Relaxed point defects in Sc3MnO6 (R-3)

Each is one defect in a periodic cell, named by the atoms that it adds and removes. Nearby atoms may have rearranged, and its site needn't be the most stable one. Unless it was free, the lattice is the bulk crystal's, which may come from another functional.

One O vacancy (Mn8O47Sc24, net moment 34 μB), relaxed in r2SCAN:
79
Lattice="0 0 -10.1505 -8.871 5.1217 -3.3835 0 10.2434 3.3835" pbc="T T T"
O -7.89 6.263 -12.423
Sc -6.708 4.776 -11.458
O -8.242 8.295 -10.788
O -7.81 11.675 -10.739
O -7.049 4.892 -9.47
O -5.439 11.395 -9.404
O -3.886 6.268 -9.016
O -5.873 7.919 -8.956
O -3.48 8.852 -9.017
Sc -3.074 4.24 -8.865
Sc -7.963 8.27 -8.802
Sc -7.485 11.962 -8.79
O -8.273 13.839 -8.739
Sc -0.797 2.083 -8.421
Mn -0.018 5.102 -8.425
Mn -4.475 12.808 -8.425
Sc -5.816 5.941 -8.115
Sc -2.26 7.317 -8.089
O -2.768 2.305 -8.026
O -4.973 3.976 -8.007
Sc -5.177 9.752 -8.044
O -7.324 10.015 -7.98
O -7.827 6.66 -7.567
O -1.927 5.27 -7.497
O -3.601 11.041 -7.439
O -6.09 12.968 -7.426
O -5.602 6.165 -6.138
O -2.556 7.452 -6.099
O -5.2 9.41 -6.076
O -3.602 3.754 -5.557
O -8.315 8.861 -5.604
O -1.463 10.396 -5.563
Sc -2.219 5.395 -5.502
Sc -7.54 6.866 -5.508
O -7.874 11.49 -5.458
Sc -3.59 10.72 -5.429
Sc -6.598 13.119 -5.423
Mn -4.45 7.664 -5.097
Mn -8.831 15.277 -5.009
O -1.011 3.662 -4.873
Sc -5.33 4.631 -4.704
O -7.44 4.918 -4.652
Sc -1.371 8.454 -4.673
Sc -6.685 9.923 -4.672
Sc -2.468 2.273 -4.607
O -0.591 6.425 -4.606
O -5.335 11.614 -4.581
O -3.693 5.949 -4.086
O -6.346 7.866 -4.078
O -3.324 9.184 -4.044
O -8.099 13.682 -4.016
Mn -0.011 5.108 -3.392
Mn -4.467 12.8 -3.381
O -2.851 2.403 -2.686
O -5.259 4.307 -2.706
O -1.102 8.721 -2.658
O -7.005 10.014 -2.641
O -1.546 5.338 -2.206
O -3.924 11.363 -2.167
Sc -3.672 5.622 -2.117
Sc -6.622 7.993 -2.095
Sc -3.064 9.407 -2.076
O -6.047 13.013 -2.019
Sc -8.088 13.268 -2.037
O -0.644 1.501 -1.402
Sc -1.418 3.403 -1.407
Sc -0.777 7.154 -1.294
Sc -5.852 11.103 -1.273
O -5.381 6.516 -1.174
O -2.969 7.457 -1.203
O -5.005 9.074 -1.156
O -1.813 10.581 -0.771
O -3.448 3.968 -0.731
Mn -4.428 7.679 -0.018
Mn -8.869 15.297 -0.032
O -1.076 3.656 0.541
O -0.769 6.811 0.686
Sc -2.173 10.563 1.288
O -0.982 9.04 2.158
